Relaxed structures from a DFT study of Sb on Zn's site in Zn2SnO4 (P4122)

They can include metastable forms and reference structures, such as a clean host or a free molecule. Learned potentials proposed many of the starting structures, and made any amorphous part.

A periodic cell (O64SbSn16Zn31, charge +3), relaxed in HSE06:
112
Lattice="6.133 6.133 -8.6148 6.133 -6.133 -8.6148 -6.133 6.133 -8.6148" pbc="T T T"
Zn 4.64 6.062 -23.715
O 6.058 4.579 -23.625
O 4.543 3.202 -21.632
O 4.579 6.057 -21.602
Zn 6.062 4.639 -21.512
O 7.712 3.238 -21.442
Zn 4.551 7.682 -20.454
O 2.933 4.551 -19.474
Sn 7.571 3.06 -19.372
O 6.212 4.566 -19.441
O 2.926 1.59 -19.325
O 6.202 1.573 -19.327
O 9.068 1.593 -19.298
O 2.93 7.724 -19.289
Zn 4.561 4.594 -18.307
O 7.706 0.068 -17.284
Sn 3.065 1.434 -17.31
O 1.576 2.905 -17.326
O 7.727 2.934 -17.314
O 1.579 6.21 -17.285
O 1.591 9.061 -17.324
O 1.558 0.096 -17.24
O 10.7 0.079 -17.171
Zn 6.135 1.376 -17.228
Sn 9.193 1.436 -17.24
O 4.566 6.203 -17.172
Zn 0.009 7.518 -17.231
Sn 3.072 7.575 -17.23
O 4.542 0.08 -17.143
O 4.507 2.911 -17.094
Zn 1.548 4.596 -16.189
Zn 1.549 10.682 -16.162
O 9.372 1.58 -15.17
O 3.215 7.716 -15.165
Zn 4.816 -0.049 -15.082
O 3.074 1.582 -15.12
O 6.024 1.576 -15.116
Sn -1.51 3.124 -15.084
Sn 4.744 3.122 -15.074
Zn -1.377 6.152 -15.073
Zn 4.773 6.169 -15.082
O -0.061 7.707 -15.122
Sn -1.434 9.193 -15.08
O 3.207 -1.58 -14.965
O 9.335 -1.59 -14.981
O -0.016 1.571 -15.038
O -0.059 4.518 -15.008
O 3.179 4.5 -14.965
O 6.079 4.597 -15.013
Sb 1.55 1.554 -13.996
Zn 7.684 1.565 -13.977
Zn 1.564 7.685 -14.018
O 4.577 -2.95 -13.021
O 4.515 -0.059 -12.989
O 1.572 -0.018 -12.959
O -1.58 3.208 -13.031
O 4.499 3.18 -13.033
O -1.586 6.077 -12.982
O 4.595 6.079 -12.984
Sn 3.125 -1.514 -12.911
Zn 6.151 -1.376 -12.924
Sn 9.193 -1.434 -12.918
O 7.707 -0.061 -12.876
O 1.581 3.079 -12.877
Sn -3.073 4.706 -12.906
Sn 3.121 4.744 -12.923
Zn -0.05 4.816 -12.914
Zn 6.17 4.774 -12.915
O 1.575 6.024 -12.882
O 7.721 -2.912 -12.834
O 7.716 3.216 -12.832
Zn -1.553 7.697 -11.862
Zn 4.596 1.549 -11.812
O 2.903 -1.549 -10.875
O 0.079 4.545 -10.852
O 2.912 4.509 -10.902
O -3.203 4.562 -10.853
O 6.221 -4.559 -10.752
Sn 7.571 -3.048 -10.787
O 6.197 -1.566 -10.829
Zn 7.52 0.01 -10.768
O 0.098 1.558 -10.758
Sn 7.576 3.071 -10.767
O 6.203 4.566 -10.825
Zn 1.378 6.135 -10.769
O 2.904 1.577 -10.671
O 6.209 1.578 -10.714
Sn 1.433 3.068 -10.688
Zn 1.375 -0.031 -10.641
Zn 4.595 -1.54 -9.69
Zn -1.563 4.57 -9.69
Zn 4.595 4.561 -9.688
Zn 6.103 -4.759 -8.742
O 1.59 2.924 -8.674
O 1.576 0.087 -8.631
O 4.567 0.063 -8.554
Zn -0.004 1.385 -8.59
Sn 3.086 1.438 -8.594
O 4.585 -3.231 -8.506
O -1.57 2.929 -8.53
O 4.551 2.933 -8.524
Zn 1.56 -1.54 -7.534
Zn 1.563 4.578 -7.523
O -0.056 1.582 -6.511
O 3.221 1.587 -6.548
Sn -1.427 3.058 -6.476
O 3.185 -1.556 -6.362
O -0.058 4.547 -6.401
Zn 1.569 1.57 -5.383
O 1.584 -0.056 -4.256
Zn -1.539 1.56 -3.236
Zn 1.387 -0.004 -2.179

A periodic cell (O64SbSn16Zn31, charge +2, net moment 1 μB), relaxed in HSE06:
112
Lattice="6.133 6.133 -8.6148 6.133 -6.133 -8.6148 -6.133 6.133 -8.6148" pbc="T T T"
Zn 4.658 6.077 -23.711
O 6.059 4.571 -23.631
O 4.547 3.202 -21.631
O 4.571 6.06 -21.596
Zn 6.076 4.659 -21.515
O 7.714 3.213 -21.443
Zn 4.557 7.685 -20.452
O 2.929 4.549 -19.475
Sn 7.57 3.065 -19.376
O 6.209 4.564 -19.436
O 2.929 1.587 -19.326
O 6.204 1.575 -19.33
O 9.064 1.59 -19.293
O 2.929 7.721 -19.289
Zn 4.567 4.588 -18.308
O 1.572 0.091 -17.253
O 7.71 0.068 -17.283
Sn 3.083 1.435 -17.308
O 1.586 2.908 -17.32
O 7.724 2.933 -17.318
O 1.575 6.205 -17.282
O 1.588 9.064 -17.321
O 4.56 0.074 -17.17
O 10.697 0.074 -17.176
Zn 6.141 1.377 -17.228
Sn 9.198 1.437 -17.236
O 4.561 6.203 -17.175
Zn 0.007 7.517 -17.231
Sn 3.067 7.574 -17.231
O 4.536 2.925 -17.123
Zn 1.55 4.59 -16.176
Zn 1.551 10.692 -16.16
O 3.19 1.562 -15.175
O 9.347 1.582 -15.171
O 3.214 7.714 -15.168
Zn 4.799 -0.03 -15.086
O -0.08 1.557 -15.094
O 6.048 1.578 -15.122
Sn -1.511 3.111 -15.09
Sn 4.739 3.107 -15.083
Zn -1.375 6.145 -15.075
Zn 4.764 6.158 -15.081
O -0.065 7.705 -15.125
Sn -1.435 9.194 -15.08
O 3.203 -1.585 -14.965
O 9.336 -1.587 -14.98
O -0.069 4.522 -15.017
O 3.186 4.507 -14.968
O 6.074 4.59 -15.017
Sb 1.559 1.557 -14.002
Zn 7.686 1.562 -13.984
Zn 1.562 7.684 -14.014
O 4.575 -2.95 -13.016
O 4.522 -0.067 -12.981
O -1.586 3.202 -13.03
O 4.51 3.184 -13.028
O -1.578 6.069 -12.981
O 4.587 6.074 -12.981
Sn 3.11 -1.51 -12.907
Zn 6.145 -1.374 -12.921
Sn 9.195 -1.435 -12.918
O 1.558 -0.077 -12.899
O 7.707 -0.064 -12.872
Sn -3.072 4.704 -12.911
Sn 3.107 4.735 -12.916
Zn -0.032 4.798 -12.911
Zn 6.159 4.765 -12.917
O 1.578 6.046 -12.878
O 7.72 -2.918 -12.832
O 1.56 3.183 -12.826
O 7.714 3.213 -12.83
Zn -1.548 7.692 -11.861
Zn 4.592 1.55 -11.82
O 2.916 -1.564 -10.864
O 2.924 4.534 -10.877
O -3.206 4.557 -10.856
Sn 7.572 -3.057 -10.778
O 6.202 -1.57 -10.825
Zn 7.519 0.006 -10.767
Sn 7.574 3.067 -10.765
O 0.075 4.56 -10.829
O 6.205 4.563 -10.823
Zn 1.38 6.14 -10.77
O 6.215 -4.56 -10.737
Zn 1.375 -0.02 -10.678
O 0.09 1.572 -10.743
O 2.91 1.587 -10.674
O 6.208 1.574 -10.715
Sn 1.435 3.082 -10.692
Zn 4.59 -1.544 -9.691
Zn -1.562 4.572 -9.692
Zn 4.589 4.567 -9.69
Zn 6.111 -4.759 -8.705
O 1.586 2.931 -8.67
O 1.573 0.082 -8.646
O 4.564 0.067 -8.558
Zn -0.006 1.383 -8.599
Sn 3.078 1.439 -8.602
O 4.569 -3.217 -8.52
O -1.577 2.929 -8.528
O 4.55 2.931 -8.524
Zn 1.555 -1.544 -7.539
Zn 1.558 4.586 -7.52
O 3.215 1.587 -6.551
O -0.061 1.58 -6.512
Sn -1.43 3.061 -6.472
O 3.184 -1.558 -6.366
O -0.066 4.555 -6.401
Zn 1.564 1.564 -5.384
O 1.581 -0.059 -4.255
Zn -1.544 1.554 -3.228
Zn 1.384 -0.004 -2.169

A periodic cell (O64SbSn16Zn31, charge +1), relaxed in HSE06:
112
Lattice="6.133 6.133 -8.6148 6.133 -6.133 -8.6148 -6.133 6.133 -8.6148" pbc="T T T"
Zn 4.654 6.087 -23.714
O 6.056 4.566 -23.637
O 4.547 3.201 -21.631
O 4.562 6.059 -21.588
Zn 6.087 4.67 -21.515
O 7.721 3.189 -21.44
Zn 4.564 7.688 -20.451
O 2.926 4.549 -19.473
Sn 7.569 3.064 -19.377
O 6.204 4.559 -19.429
O 2.932 1.586 -19.328
O 6.205 1.576 -19.338
O 9.062 1.586 -19.296
O 2.928 7.72 -19.288
Zn 4.574 4.589 -18.31
O 1.59 0.09 -17.258
O 7.71 0.066 -17.286
Sn 3.114 1.436 -17.304
O 1.603 2.91 -17.317
O 7.72 2.932 -17.324
O 1.574 6.204 -17.278
O 1.586 9.062 -17.32
O 4.587 0.063 -17.207
O 10.686 0.068 -17.19
Zn 6.15 1.379 -17.232
Sn 9.194 1.435 -17.242
O 4.571 2.944 -17.156
O 4.56 6.207 -17.176
Zn 0.003 7.516 -17.23
Sn 3.065 7.573 -17.229
Zn 1.554 4.582 -16.165
Zn 1.554 10.699 -16.158
O -0.18 1.54 -15.159
O 3.333 1.538 -15.245
O 9.31 1.589 -15.181
O 3.212 7.713 -15.169
Zn 4.798 -0.009 -15.094
O 6.089 1.585 -15.132
Sn 4.744 3.093 -15.097
Zn -1.372 6.136 -15.076
Zn 4.751 6.148 -15.077
O -0.068 7.704 -15.126
Sn -1.436 9.194 -15.079
O 3.199 -1.592 -14.964
O 6.061 -1.572 -15.014
O 9.332 -1.587 -14.977
O -0.077 4.523 -15.026
O 3.192 4.511 -14.969
O 6.074 4.589 -15.02
Sb 1.552 1.551 -14.019
Zn 7.689 1.56 -13.986
Zn 1.561 7.685 -14.008
O 4.572 -2.95 -13.012
O 4.528 -0.072 -12.97
O -1.597 3.198 -13.032
O 4.522 3.189 -13.029
O -1.573 6.062 -12.981
O 4.582 6.07 -12.976
Sn 3.098 -1.504 -12.901
Zn 6.135 -1.372 -12.916
Sn 9.193 -1.437 -12.914
O 7.703 -0.068 -12.867
Sn 3.093 4.727 -12.906
Zn -0.015 4.784 -12.907
Zn 6.148 4.755 -12.917
O 1.583 6.07 -12.876
O 7.718 -2.923 -12.827
O 1.545 -0.142 -12.833
O 7.713 3.212 -12.826
O 1.544 3.285 -12.758
Zn -1.542 7.686 -11.86
Zn 4.585 1.555 -11.829
O 2.928 -1.587 -10.853
O -3.208 4.551 -10.858
O 2.94 4.561 -10.851
Sn 7.572 -3.061 -10.768
O 6.205 -1.572 -10.818
Zn 7.517 0.003 -10.764
Sn 7.572 3.065 -10.765
O 0.066 4.579 -10.803
O 6.208 4.561 -10.818
Zn 1.381 6.145 -10.775
O 6.213 -4.561 -10.721
Zn 1.373 -0.014 -10.708
O 0.086 1.586 -10.731
O 2.914 1.601 -10.671
O 6.206 1.573 -10.715
Sn 1.436 3.105 -10.693
Zn 4.582 -1.549 -9.691
Zn -1.561 4.569 -9.694
Zn 4.586 4.572 -9.691
Zn 6.115 -4.762 -8.67
O 1.572 0.081 -8.657
O 1.586 2.934 -8.666
O 4.562 0.07 -8.56
Zn -0.007 1.384 -8.605
Sn 3.074 1.44 -8.607
O 4.54 -3.202 -8.536
O -1.583 2.928 -8.523
O 4.551 2.929 -8.521
Zn 1.551 -1.549 -7.548
Zn 1.553 4.593 -7.523
O 3.211 1.587 -6.551
Sn 4.615 -3.034 -6.485
O -0.067 1.578 -6.511
Sn -1.435 3.064 -6.466
O 3.179 -1.558 -6.367
Zn 1.558 1.56 -5.382
Sn 3.062 -1.432 -4.299
O 1.577 -0.063 -4.252
Zn -1.548 1.55 -3.221
Zn 1.386 -0.005 -2.156

A periodic cell (O64SbSn16Zn31, charge +3), relaxed in DD-RSH-CAM:
112
Lattice="6.133 6.133 -8.6148 6.133 -6.133 -8.6148 -6.133 6.133 -8.6148" pbc="T T T"
Zn 4.634 6.062 -23.713
O 6.04 4.571 -23.627
O 4.538 3.204 -21.643
O 4.571 6.04 -21.6
Zn 6.062 4.633 -21.513
O 7.718 3.244 -21.434
Zn 4.553 7.674 -20.45
O 2.933 4.542 -19.484
Sn 7.58 3.062 -19.374
O 6.228 4.561 -19.441
O 2.927 1.595 -19.313
O 6.22 1.58 -19.329
O 9.068 1.602 -19.285
O 2.929 7.731 -19.278
Zn 4.566 4.603 -18.308
O 7.713 0.087 -17.282
Sn 3.058 1.442 -17.308
O 1.582 2.907 -17.334
O 7.736 2.934 -17.326
O 1.584 6.227 -17.284
O 1.598 9.062 -17.334
O 1.562 0.112 -17.241
O 10.695 0.094 -17.171
Zn 6.134 1.386 -17.227
Sn 9.196 1.447 -17.237
O 4.56 6.221 -17.174
Zn 0.009 7.53 -17.23
Sn 3.07 7.584 -17.233
O 4.532 0.099 -17.143
O 4.493 2.908 -17.077
Zn 1.541 4.606 -16.188
Zn 1.541 10.686 -16.164
O 9.379 1.585 -15.178
O 3.215 7.724 -15.178
Zn 4.805 -0.052 -15.082
O 3.05 1.592 -15.117
O 6.002 1.582 -15.114
Sn -1.517 3.122 -15.082
Sn 4.736 3.125 -15.07
Zn -1.391 6.152 -15.074
Zn 4.764 6.169 -15.082
O -0.079 7.712 -15.12
Sn -1.443 9.193 -15.08
O 3.205 -1.586 -14.956
O 9.338 -1.595 -14.97
O -0.009 1.581 -15.017
O -0.077 4.512 -15.009
O 3.18 4.492 -14.956
O 6.063 4.59 -15.015
Sb 1.546 1.545 -13.998
Zn 7.678 1.558 -13.975
Zn 1.558 7.679 -14.021
O 4.566 -2.947 -13.028
O 4.512 -0.077 -12.988
O 1.581 -0.011 -12.979
O -1.585 3.206 -13.041
O 4.492 3.18 -13.041
O -1.591 6.059 -12.98
O 4.589 6.063 -12.983
Sn 3.123 -1.517 -12.916
Zn 6.152 -1.391 -12.923
Sn 9.193 -1.443 -12.918
O 7.713 -0.079 -12.878
O 1.592 3.053 -12.882
Sn -3.072 4.695 -12.911
Sn 3.125 4.737 -12.927
Zn -0.052 4.806 -12.914
Zn 6.169 4.765 -12.915
O 1.582 6.003 -12.884
O 7.729 -2.913 -12.823
O 7.725 3.215 -12.82
Zn -1.55 7.692 -11.862
Zn 4.607 1.541 -11.811
O 2.902 -1.552 -10.89
O 0.1 4.533 -10.853
O 2.907 4.494 -10.92
O -3.202 4.552 -10.867
O 6.236 -4.553 -10.751
Sn 7.582 -3.051 -10.785
O 6.216 -1.574 -10.826
Zn 7.531 0.009 -10.768
O 0.113 1.562 -10.758
Sn 7.585 3.07 -10.765
O 6.222 4.56 -10.824
Zn 1.388 6.134 -10.769
O 2.907 1.583 -10.664
O 6.228 1.584 -10.714
Sn 1.443 3.059 -10.688
Zn 1.385 -0.03 -10.638
Zn 4.603 -1.531 -9.69
Zn -1.559 4.574 -9.69
Zn 4.604 4.565 -9.688
Zn 6.103 -4.749 -8.744
O 1.595 2.927 -8.684
O 1.581 0.103 -8.632
O 4.559 0.083 -8.557
Zn -0.002 1.398 -8.588
Sn 3.081 1.448 -8.598
O 4.583 -3.231 -8.492
O -1.58 2.93 -8.517
O 4.542 2.933 -8.514
Zn 1.556 -1.533 -7.532
Zn 1.558 4.583 -7.521
O 3.22 1.595 -6.56
O -0.075 1.589 -6.511
Sn -1.438 3.061 -6.472
O 3.187 -1.566 -6.354
O -0.075 4.542 -6.402
Zn 1.562 1.562 -5.383
O 1.59 -0.075 -4.257
Zn -1.532 1.555 -3.237
Zn 1.399 -0.003 -2.181

A periodic cell (O64SbSn16Zn31, charge +2, net moment 1 μB), relaxed in DD-RSH-CAM:
112
Lattice="6.133 6.133 -8.6148 6.133 -6.133 -8.6148 -6.133 6.133 -8.6148" pbc="T T T"
Zn 4.648 6.077 -23.711
O 6.04 4.565 -23.633
O 4.539 3.204 -21.642
O 4.564 6.041 -21.593
Zn 6.077 4.65 -21.516
O 7.723 3.218 -21.431
Zn 4.562 7.678 -20.45
O 2.931 4.541 -19.486
Sn 7.579 3.063 -19.376
O 6.226 4.558 -19.436
O 2.93 1.596 -19.312
O 6.221 1.58 -19.333
O 9.065 1.599 -19.283
O 2.929 7.73 -19.278
Zn 4.572 4.597 -18.307
O 1.577 0.109 -17.254
O 7.714 0.086 -17.281
Sn 3.079 1.444 -17.301
O 1.595 2.911 -17.334
O 7.732 2.933 -17.33
O 1.582 6.225 -17.281
O 1.596 9.062 -17.333
O 4.552 0.092 -17.168
O 10.69 0.092 -17.177
Zn 6.14 1.389 -17.229
Sn 9.196 1.445 -17.237
O 4.557 6.223 -17.176
Zn 0.006 7.53 -17.23
Sn 3.068 7.583 -17.232
O 4.524 2.923 -17.108
Zn 1.544 4.599 -16.177
Zn 1.545 10.696 -16.163
O 3.178 1.576 -15.179
O 9.35 1.591 -15.183
O 3.212 7.724 -15.179
Zn 4.789 -0.033 -15.085
O -0.092 1.568 -15.085
O 6.028 1.584 -15.121
Sn -1.513 3.11 -15.087
Sn 4.728 3.107 -15.081
Zn -1.389 6.144 -15.075
Zn 4.753 6.158 -15.08
O -0.083 7.711 -15.122
Sn -1.444 9.194 -15.079
O 3.204 -1.594 -14.956
O 9.337 -1.594 -14.969
O -0.086 4.52 -15.018
O 3.186 4.502 -14.958
O 6.057 4.582 -15.019
Sb 1.551 1.547 -14.003
Zn 7.679 1.555 -13.983
Zn 1.556 7.678 -14.013
O 4.562 -2.948 -13.027
O 4.52 -0.085 -12.979
O -1.594 3.204 -13.04
O 4.503 3.186 -13.039
O -1.585 6.051 -12.979
O 4.581 6.057 -12.978
Sn 3.109 -1.511 -12.909
Zn 6.145 -1.389 -12.921
Sn 9.194 -1.443 -12.918
O 1.568 -0.085 -12.908
O 7.711 -0.082 -12.875
Sn 3.108 4.727 -12.918
Zn -0.034 4.787 -12.912
Zn 6.158 4.754 -12.917
O 1.583 6.024 -12.879
O 7.728 -2.918 -12.821
O 1.578 3.166 -12.821
O 7.723 3.212 -12.818
Zn -1.544 7.686 -11.861
Zn 4.6 1.544 -11.821
O 2.914 -1.573 -10.877
O -3.204 4.547 -10.868
O 2.923 4.522 -10.892
Sn 7.581 -3.056 -10.779
O 6.219 -1.576 -10.822
Zn 7.53 0.006 -10.767
Sn 7.584 3.068 -10.766
O 0.093 4.551 -10.831
O 6.223 4.557 -10.821
Zn 1.391 6.138 -10.77
O 6.233 -4.554 -10.738
Zn 1.387 -0.023 -10.673
O 0.108 1.576 -10.742
O 2.911 1.595 -10.662
O 6.226 1.582 -10.716
Sn 1.444 3.079 -10.697
Zn 4.596 -1.537 -9.69
Zn -1.556 4.577 -9.691
Zn 4.597 4.573 -9.689
Zn 6.11 -4.747 -8.709
O 1.596 2.929 -8.685
O 1.579 0.1 -8.644
O 4.558 0.085 -8.559
Zn -0.004 1.397 -8.597
Sn 3.078 1.447 -8.602
O 4.559 -3.219 -8.506
O -1.586 2.93 -8.515
O 4.541 2.931 -8.512
Zn 1.55 -1.537 -7.538
Zn 1.553 4.589 -7.523
O 3.215 1.595 -6.561
O -0.08 1.586 -6.511
Sn -1.44 3.061 -6.47
O 3.185 -1.571 -6.355
O -0.082 4.547 -6.404
Zn 1.557 1.557 -5.383
Sn 3.061 -1.439 -4.298
O 1.586 -0.079 -4.256
Zn -1.537 1.55 -3.231
Zn 1.399 -0.004 -2.171

A periodic cell (O64SbSn16Zn31, charge +1), relaxed in DD-RSH-CAM:
112
Lattice="6.133 6.133 -8.6148 6.133 -6.133 -8.6148 -6.133 6.133 -8.6148" pbc="T T T"
Zn 4.646 6.086 -23.713
O 4.538 3.203 -21.644
O 4.551 6.039 -21.584
Zn 6.086 4.661 -21.515
O 7.727 3.194 -21.425
Zn 4.566 7.681 -20.448
O 2.93 4.543 -19.481
Sn 7.581 3.059 -19.374
O 6.225 4.55 -19.43
O 2.93 1.596 -19.314
O 6.222 1.581 -19.343
O 9.065 1.593 -19.289
O 2.926 7.728 -19.274
Zn 4.584 4.594 -18.308
O 1.597 0.108 -17.258
O 7.716 0.084 -17.282
Sn 3.118 1.443 -17.299
O 1.613 2.91 -17.334
O 7.726 2.936 -17.333
O 1.581 6.223 -17.276
O 1.594 9.061 -17.334
O 4.584 0.081 -17.21
O 10.677 0.09 -17.189
Zn 6.151 1.393 -17.235
Sn 9.189 1.449 -17.248
O 4.555 6.225 -17.177
Zn 0.002 7.528 -17.229
Sn 3.069 7.584 -17.225
O 4.563 2.943 -17.147
Zn 1.55 4.588 -16.167
Zn 1.547 10.702 -16.162
O 3.331 1.545 -15.252
O 9.313 1.596 -15.196
O 3.209 7.721 -15.177
Zn 4.787 -0.011 -15.094
O -0.188 1.547 -15.146
O 6.074 1.588 -15.132
Sn 4.737 3.088 -15.1
Zn -1.386 6.137 -15.076
Zn 4.742 6.15 -15.076
O -0.086 7.709 -15.123
Sn -1.447 9.192 -15.081
O 3.197 -1.6 -14.955
O 9.333 -1.594 -14.964
O -0.094 4.519 -15.029
O 3.195 4.502 -14.957
O 6.055 4.582 -15.021
O -0.096 10.691 -15.024
Sb 1.542 1.542 -14.017
Zn 7.685 1.553 -13.989
Zn 1.554 7.681 -14.004
O 4.56 -2.948 -13.025
O 4.524 -0.091 -12.967
O -1.605 3.198 -13.041
O 4.512 3.191 -13.043
O -1.582 6.043 -12.979
O 4.576 6.052 -12.975
Sn 3.096 -1.508 -12.905
Zn 6.137 -1.387 -12.917
Sn 9.188 -1.449 -12.911
O 7.709 -0.085 -12.869
Sn -3.072 4.687 -12.911
Sn 3.091 4.72 -12.905
Zn 6.148 4.744 -12.917
Zn -0.016 4.772 -12.907
O 1.587 6.051 -12.876
O 7.724 -2.925 -12.82
O 1.551 -0.147 -12.844
O 7.72 3.21 -12.817
O 1.553 3.275 -12.75
Zn -1.54 7.681 -11.86
Zn 4.593 1.551 -11.83
O 2.925 -1.593 -10.868
O -3.205 4.544 -10.868
O 2.938 4.55 -10.863
Sn 7.581 -3.055 -10.776
O 6.219 -1.576 -10.815
Zn 7.529 0.002 -10.764
Sn 7.583 3.07 -10.769
O 0.085 4.573 -10.802
O 6.224 4.557 -10.815
Zn 1.394 6.146 -10.772
O 6.233 -4.554 -10.722
Zn 1.383 -0.014 -10.705
O 0.102 1.592 -10.73
O 2.915 1.609 -10.658
O 6.224 1.581 -10.716
Sn 1.443 3.104 -10.695
Zn 4.585 -1.545 -9.69
Zn -1.552 4.576 -9.693
Zn 4.59 4.581 -9.69
Zn 6.116 -4.752 -8.671
O 1.579 0.1 -8.655
O 1.596 2.931 -8.681
O 4.555 0.087 -8.562
Zn -0.006 1.399 -8.603
Sn 3.076 1.45 -8.604
O 4.532 -3.205 -8.519
O -1.591 2.929 -8.51
O 4.543 2.93 -8.511
Zn 1.545 -1.541 -7.545
Zn 1.547 4.596 -7.524
O 3.209 1.594 -6.56
Sn 4.611 -3.036 -6.479
O -0.085 1.585 -6.51
Sn -1.447 3.064 -6.467
O 3.18 -1.569 -6.355
O -0.088 4.552 -6.402
Zn 1.551 1.552 -5.382
O 1.583 -0.083 -4.254
Zn -1.539 1.546 -3.225
Zn 1.399 -0.005 -2.159
